Relaxed structures: P4/nmm LiOH(001) on P4/nmm LaCuOS(001)

5 cells of LiOH(001) on 4 of LaCuOS(001), with [2-10] along [100]; the film is strained by +1.2% and +1.2% in the plane and −0.9% along its normal. The learned potential PET-MAD placed the film on the substrate, for up to three pairs of terminations. DFT then relaxed up to 6 Å on each side of the interface, with the rest of the substrate held and the rest of the film rigid, and the same atoms of each slab alone.

The interface (24 Cu, 50 H, 24 La, 50 Li, 74 O and 24 S atoms), relaxed in r2SCAN+rVV10:
246
Lattice="7.929 0 0 0 7.929 0 0 0 60.48" pbc="T T F"
Cu 3.958 3.955 7.655
Cu 7.923 3.955 7.655
Cu 3.958 7.919 7.655
Cu 7.923 7.919 7.655
S 0.002 1.972 8.44
S 3.966 1.972 8.44
S 0.002 5.936 8.44
S 3.966 5.936 8.44
La 1.985 0.001 10.192
La 5.949 0.001 10.192
La 1.985 3.966 10.192
La 5.949 3.966 10.192
O 0.003 0 11.431
O 3.967 0 11.431
O 1.984 1.983 11.449
O 5.948 1.983 11.449
O 0.003 3.965 11.431
O 3.967 3.965 11.431
O 1.984 5.948 11.449
O 5.948 5.948 11.449
La 0.002 1.982 12.71
La 3.966 1.982 12.71
La 0.002 5.947 12.71
La 3.966 5.947 12.71
S 1.982 0 14.303
S 5.947 0 14.303
S 1.982 3.965 14.303
S 5.947 3.965 14.303
Cu 0 0 15.651
Cu 3.965 0 15.651
Cu 1.982 1.982 15.651
Cu 5.947 1.982 15.651
Cu 0 3.965 15.651
Cu 3.965 3.965 15.651
Cu 1.982 5.947 15.651
Cu 5.947 5.947 15.651
S 0 1.982 16.998
S 3.965 1.982 16.998
S 0 5.947 16.998
S 3.965 5.947 16.998
La 1.982 0 18.617
La 5.947 0 18.617
La 1.982 3.965 18.617
La 5.947 3.965 18.617
O 0 0 19.883
O 3.965 0 19.883
O 1.982 1.982 19.883
O 5.947 1.982 19.883
O 0 3.965 19.883
O 3.965 3.965 19.883
O 1.982 5.947 19.883
O 5.947 5.947 19.883
La 0 1.982 21.149
La 3.965 1.982 21.149
La 0 5.947 21.149
La 3.965 5.947 21.149
S 1.982 0 22.767
S 5.947 0 22.767
S 1.982 3.965 22.767
S 5.947 3.965 22.767
Cu 0 0 24.115
Cu 3.965 0 24.115
Cu 1.982 1.982 24.115
Cu 5.947 1.982 24.115
Cu 0 3.965 24.115
Cu 3.965 3.965 24.115
Cu 1.982 5.947 24.115
Cu 5.947 5.947 24.115
S 0 1.982 25.463
S 3.965 1.982 25.463
S 0 5.947 25.463
S 3.965 5.947 25.463
La 1.983 0.004 27.071
La 1.986 3.968 27.071
La 5.944 3.963 27.071
La 5.946 7.926 27.07
O 0 0.001 28.331
O 3.965 0.001 28.327
O 5.944 1.979 28.349
O 0 3.965 28.331
O 3.965 3.965 28.34
O 1.986 5.952 28.349
O 1.981 1.99 28.35
O 5.949 5.94 28.35
La 3.959 1.98 29.605
La 7.921 1.985 29.596
La 0.008 5.946 29.596
La 3.97 5.951 29.605
S 2 0.083 31.285
S 5.929 7.85 31.285
S 5.967 3.879 31.374
S 1.963 4.054 31.374
Cu 5.946 1.908 32.23
Cu 1.942 2.041 32.201
Cu 5.988 5.892 32.202
Cu 1.985 6.026 32.23
H 3.966 3.968 33.253
H 0.275 2.736 33.409
H 7.659 5.203 33.409
H 5.342 0.314 33.471
H 2.589 7.622 33.47
O 0.727 2.42 34.208
O 3.966 3.969 34.218
O 7.205 5.517 34.207
O 5.487 0.814 34.293
O 2.446 7.123 34.294
Li 2.354 3.242 34.939
Li 5.578 4.695 34.938
Li 1.534 0.83 35.024
Li 4.683 2.394 35.015
Li 3.25 5.544 35.015
Li 6.398 7.108 35.024
Li 7.081 1.568 35.073
Li 0.851 6.37 35.074
Li 3.966 0.004 35.28
Li 0.001 3.969 35.27
O 0.002 0.004 35.864
O 3.08 1.646 35.87
O 6.306 3.146 35.898
O 1.626 4.792 35.898
O 4.853 6.292 35.87
H 0 0.004 36.824
H 3.003 1.751 36.822
H 4.928 6.187 36.822
H 6.198 3.146 36.853
H 1.732 4.793 36.853
H 5.559 0.796 37.346
H 0.771 2.38 37.346
H 3.964 3.972 37.345
H 7.159 5.565 37.346
H 2.37 7.149 37.346
O 5.551 0.8 38.307
O 0.794 2.386 38.307
O 3.966 3.972 38.307
O 7.137 5.558 38.307
O 2.38 7.144 38.307
Li 3.964 0.007 39.133
Li 1.585 0.8 39.131
Li 7.136 1.593 39.133
Li 4.757 2.386 39.131
Li 2.379 3.179 39.133
Li -0.001 3.971 39.131
Li 5.55 4.765 39.133
Li 3.171 5.557 39.131
Li 0.793 6.351 39.133
Li 6.343 7.143 39.131
O 0 0.008 39.957
O 3.171 1.594 39.957
O 6.343 3.179 39.957
O 1.585 4.765 39.957
O 4.757 6.351 39.957
H 0 0.009 40.921
H 3.172 1.595 40.921
H 6.343 3.18 40.921
H 1.586 4.766 40.921
H 4.758 6.352 40.921
H 5.552 0.801 41.391
H 0.795 2.387 41.391
H 3.966 3.973 41.391
H 7.138 5.559 41.391
H 2.381 7.145 41.391
O 5.551 0.8 42.355
O 0.794 2.386 42.355
O 3.966 3.972 42.355
O 7.137 5.558 42.355
O 2.38 7.144 42.355
Li 3.964 0.007 43.181
Li 1.585 0.8 43.179
Li 7.136 1.593 43.181
Li 4.757 2.386 43.179
Li 2.379 3.179 43.181
Li -0.001 3.971 43.179
Li 5.55 4.765 43.181
Li 3.171 5.557 43.179
Li 0.793 6.351 43.181
Li 6.343 7.143 43.179
O 0 0.008 44.005
O 3.171 1.594 44.005
O 6.343 3.179 44.005
O 1.585 4.765 44.005
O 4.757 6.351 44.005
H 0 0.009 44.969
H 3.172 1.595 44.969
H 6.343 3.18 44.969
H 1.586 4.766 44.969
H 4.758 6.352 44.969
H 5.552 0.801 45.439
H 0.795 2.387 45.439
H 3.966 3.973 45.439
H 7.138 5.559 45.439
H 2.381 7.145 45.439
O 5.551 0.8 46.403
O 0.794 2.386 46.403
O 3.966 3.972 46.403
O 7.137 5.558 46.403
O 2.38 7.144 46.403
Li 3.964 0.007 47.229
Li 1.585 0.8 47.227
Li 7.136 1.593 47.229
Li 4.757 2.386 47.227
Li 2.379 3.179 47.229
Li -0.001 3.971 47.227
Li 5.55 4.765 47.229
Li 3.171 5.557 47.227
Li 0.793 6.351 47.229
Li 6.343 7.143 47.227
O 0 0.008 48.053
O 3.171 1.594 48.053
O 6.343 3.179 48.053
O 1.585 4.765 48.053
O 4.757 6.351 48.053
H 7.922 0.005 49.013
H 3.164 1.591 49.013
H 6.336 3.176 49.013
H 1.578 4.762 49.013
H 4.75 6.348 49.013
H 5.548 0.794 49.463
H 0.791 2.38 49.463
H 3.963 3.966 49.463
H 7.134 5.552 49.463
H 2.377 7.138 49.463
O 5.56 0.8 50.423
O 0.802 2.386 50.423
O 3.974 3.972 50.423
O 7.146 5.558 50.423
O 2.388 7.144 50.423
Li 3.971 0.007 51.246
Li 1.592 0.8 51.246
Li 7.143 1.593 51.246
Li 4.763 2.386 51.246
Li 2.386 3.179 51.246
Li 0.006 3.971 51.246
Li 5.557 4.765 51.246
Li 3.177 5.557 51.246
Li 0.8 6.351 51.246
Li 6.349 7.143 51.246
O 0.008 0.007 52.069
O 3.179 1.593 52.069
O 6.351 3.179 52.069
O 1.593 4.765 52.069
O 4.765 6.35 52.069
H 0.006 0.002 53.025
H 3.178 1.588 53.025
H 6.349 3.173 53.025
H 1.592 4.759 53.025
H 4.763 6.345 53.025

The strained slab of P4/nmm LiOH(001) alone (50 H, 50 Li and 50 O atoms), relaxed in r2SCAN+rVV10:
150
Lattice="7.929 0 0 0 7.929 0 0 0 33.6" pbc="T T F"
H 5.55 0.804 6.953
H 0.792 2.39 6.953
H 3.964 3.975 6.953
H 7.136 5.561 6.953
H 2.378 7.147 6.953
O 5.55 0.807 7.91
O 0.793 2.393 7.91
O 3.965 3.979 7.91
O 7.136 5.565 7.91
O 2.379 7.151 7.91
Li 3.964 0.015 8.733
Li 1.585 0.808 8.732
Li 7.135 1.601 8.733
Li 4.757 2.393 8.732
Li 2.378 3.187 8.733
Li -0.001 3.979 8.732
Li 5.55 4.772 8.733
Li 3.171 5.565 8.732
Li 0.792 6.358 8.733
Li 6.343 7.151 8.732
O 0.002 0.015 9.555
O 3.173 1.601 9.555
O 6.345 3.187 9.555
O 1.587 4.772 9.555
O 4.759 6.358 9.555
H 7.921 0.011 10.515
H 3.163 1.596 10.515
H 6.335 3.182 10.515
H 1.578 4.768 10.515
H 4.749 6.354 10.515
H 5.548 0.808 10.969
H 0.79 2.393 10.969
H 3.962 3.979 10.969
H 7.133 5.565 10.969
H 2.376 7.151 10.969
O 5.553 0.809 11.928
O 0.796 2.395 11.928
O 3.967 3.981 11.928
O 7.139 5.566 11.928
O 2.382 7.152 11.928
Li 3.966 0.016 12.755
Li 1.587 0.808 12.753
Li 7.138 1.602 12.755
Li 4.758 2.394 12.753
Li 2.38 3.188 12.755
Li 0.001 3.98 12.753
Li 5.552 4.773 12.755
Li 3.173 5.566 12.753
Li 0.794 6.359 12.755
Li 6.344 7.152 12.753
O 0.001 0.017 13.579
O 3.173 1.602 13.579
O 6.345 3.188 13.579
O 1.587 4.774 13.579
O 4.759 6.36 13.579
H 0.002 0.017 14.542
H 3.173 1.603 14.542
H 6.345 3.189 14.542
H 1.588 4.775 14.542
H 4.759 6.361 14.542
H 5.554 0.81 15.012
H 0.796 2.396 15.012
H 3.968 3.982 15.012
H 7.14 5.567 15.012
H 2.382 7.153 15.012
O 5.553 0.809 15.976
O 0.796 2.395 15.976
O 3.967 3.981 15.976
O 7.139 5.566 15.976
O 2.382 7.152 15.976
Li 3.966 0.016 16.802
Li 1.587 0.808 16.801
Li 7.138 1.602 16.802
Li 4.758 2.394 16.801
Li 2.38 3.188 16.802
Li 0.001 3.98 16.801
Li 5.552 4.773 16.802
Li 3.173 5.566 16.801
Li 0.794 6.359 16.802
Li 6.344 7.152 16.801
O 0.001 0.017 17.627
O 3.173 1.602 17.627
O 6.345 3.188 17.627
O 1.587 4.774 17.627
O 4.759 6.36 17.627
H 0.002 0.017 18.59
H 3.173 1.603 18.59
H 6.345 3.189 18.59
H 1.588 4.775 18.59
H 4.759 6.361 18.59
H 5.554 0.81 19.06
H 0.796 2.396 19.06
H 3.968 3.982 19.06
H 7.14 5.567 19.06
H 2.382 7.153 19.06
O 5.553 0.809 20.024
O 0.796 2.395 20.024
O 3.967 3.981 20.024
O 7.139 5.566 20.024
O 2.382 7.152 20.024
Li 1.587 0.808 20.849
Li 4.758 2.394 20.849
Li 0.001 3.98 20.849
Li 3.173 5.566 20.849
Li 6.344 7.152 20.849
Li 3.966 0.016 20.85
Li 7.138 1.602 20.85
Li 2.38 3.188 20.85
Li 5.552 4.773 20.85
Li 0.794 6.359 20.85
O 0.001 0.017 21.674
O 3.173 1.602 21.674
O 6.345 3.188 21.674
O 1.587 4.774 21.674
O 4.759 6.36 21.674
H 7.923 0.013 22.634
H 3.166 1.599 22.634
H 6.338 3.185 22.634
H 1.58 4.771 22.634
H 4.752 6.356 22.634
H 5.55 0.803 23.084
H 0.793 2.389 23.084
H 3.964 3.975 23.084
H 7.136 5.56 23.084
H 2.379 7.146 23.084
O 5.562 0.809 24.044
O 0.804 2.395 24.044
O 3.976 3.981 24.044
O 7.147 5.566 24.044
O 2.39 7.152 24.044
Li 3.973 0.016 24.868
Li 1.593 0.808 24.867
Li 7.145 1.602 24.868
Li 4.765 2.394 24.867
Li 2.387 3.188 24.868
Li 0.007 3.98 24.867
Li 5.559 4.773 24.868
Li 3.179 5.566 24.867
Li 0.801 6.359 24.868
Li 6.351 7.152 24.867
O 0.009 0.016 25.69
O 3.181 1.602 25.69
O 6.353 3.187 25.69
O 1.595 4.773 25.69
O 4.767 6.359 25.69
H 0.008 0.01 26.647
H 3.179 1.596 26.647
H 6.351 3.182 26.647
H 1.593 4.768 26.647
H 4.765 6.354 26.647
